Relaxed point defects in LaMgGeSi (I41/amd)

Each is one defect in a periodic cell, named by the atoms that it adds and removes. Nearby atoms may have rearranged, and its site needn't be the most stable one. Unless it was free, the lattice is the bulk crystal's, which may come from another functional.

One interstitial Se atom (Ge16La16Mg16SeSi16), relaxed in r2SCAN with the lattice free:
65
Lattice="-8.7563 0.0022 0.0014 -8.7541 -8.7541 0 -19.7008 -15.3156 18.7403" pbc="T T T"
Si -13.125 -5.471 0.547
Si -8.746 -5.472 0.548
Si -8.752 -1.094 0.528
Si -4.364 -1.094 0.524
La -15.313 -7.661 1.822
La -10.934 -7.662 1.831
La -10.936 -3.282 1.831
La -6.559 -3.286 1.816
Ge -17.5 -9.848 2.914
Ge -13.124 -9.849 2.911
Ge -13.121 -5.472 2.927
Ge -8.751 -5.472 2.927
Mg -21.881 -12.035 4.688
Mg -17.498 -12.037 4.693
Mg -19.69 -9.844 4.691
Mg -15.313 -9.847 4.685
Mg -17.501 -7.659 4.699
Mg -13.125 -7.661 4.693
Mg -15.315 -5.471 4.692
Mg -10.935 -5.474 4.697
Ge -13.123 -9.854 6.456
Ge -17.501 -9.846 6.47
Ge -13.125 -5.468 6.457
Ge -8.746 -5.473 6.472
La -19.689 -12.036 7.553
La -15.314 -12.037 7.552
La -15.314 -7.66 7.563
La -10.938 -7.662 7.568
Si -21.879 -14.226 8.838
Si -13.123 -9.849 8.836
Si -17.499 -14.221 8.859
Si -17.501 -9.853 8.857
Si -24.052 -14.203 9.858
Si -19.704 -14.21 9.857
Si -19.704 -9.86 9.857
Si -15.298 -9.863 9.856
La -26.254 -16.412 11.129
La -21.875 -16.412 11.135
La -21.88 -12.035 11.132
La -17.5 -12.034 11.139
Ge -28.473 -18.625 12.24
Ge -24.039 -18.626 12.238
Ge -24.039 -14.198 12.24
Ge -19.719 -14.194 12.24
Mg -26.255 -18.913 14.059
Mg -30.634 -18.692 14.063
Se -26.26 -16.413 14.062
Mg -23.758 -16.412 14.062
Mg -20.003 -16.411 14.064
Mg -21.88 -14.131 14.064
Mg -17.501 -13.914 14.062
Mg -23.977 -12.034 14.06
Mg -19.784 -12.034 14.062
Ge -28.471 -18.627 15.885
Ge -24.038 -18.629 15.884
Ge -24.044 -14.193 15.884
Ge -19.715 -14.195 15.886
La -30.635 -20.788 16.992
La -26.256 -20.785 16.989
La -26.258 -16.408 16.996
La -21.878 -16.41 16.984
Si -32.803 -22.96 18.267
Si -28.461 -22.962 18.268
Si -28.46 -18.612 18.268
Si -24.054 -18.614 18.266
